Relaxed crystal structures

Cs3MgBr4Cl (I4/mcm), relaxed in r2SCAN+rVV10:
{"group": "I4/mcm", "cell": {"a": 9.24, "c": 15.808}, "sites": [["Cs", "4a", 0, 0, 0.25], ["Cs", "8h", 0.1585, 0.6585, 0], ["Mg", "4b", 0, 0.5, 0.25], ["Br", "16l", 0.1503, 0.6503, 0.3452], ["Cl", "4c", 0, 0, 0]]}

Cs3MgBr4Cl (I4/mcm), relaxed in r2SCAN:
{"group": "I4/mcm", "cell": {"a": 9.425, "c": 15.939}, "sites": [["Cs", "4a", 0, 0, 0.25], ["Cs", "8h", 0.162, 0.662, 0], ["Mg", "4b", 0, 0.5, 0.25], ["Br", "16l", 0.1474, 0.6474, 0.345], ["Cl", "4c", 0, 0, 0]]}

Cs3ZnICl4 (I4/mcm), relaxed in r2SCAN+rVV10:
{"group": "I4/mcm", "cell": {"a": 9.49, "c": 14.657}, "sites": [["Cs", "4a", 0, 0, 0.25], ["Cs", "8h", 0.1519, 0.6519, 0], ["Zn", "4b", 0, 0.5, 0.25], ["Cl", "16l", 0.1372, 0.6372, 0.3413], ["I", "4c", 0, 0, 0]]}

Cs3MgBr5 (I4/mcm), relaxed in r2SCAN+rVV10:
{"group": "I4/mcm", "cell": {"a": 9.453, "c": 15.509}, "sites": [["Cs", "4a", 0, 0, 0.25], ["Cs", "8h", 0.1566, 0.6566, 0], ["Mg", "4b", 0, 0.5, 0.25], ["Br", "16l", 0.1485, 0.6485, 0.3456], ["Br", "4c", 0, 0, 0]]}
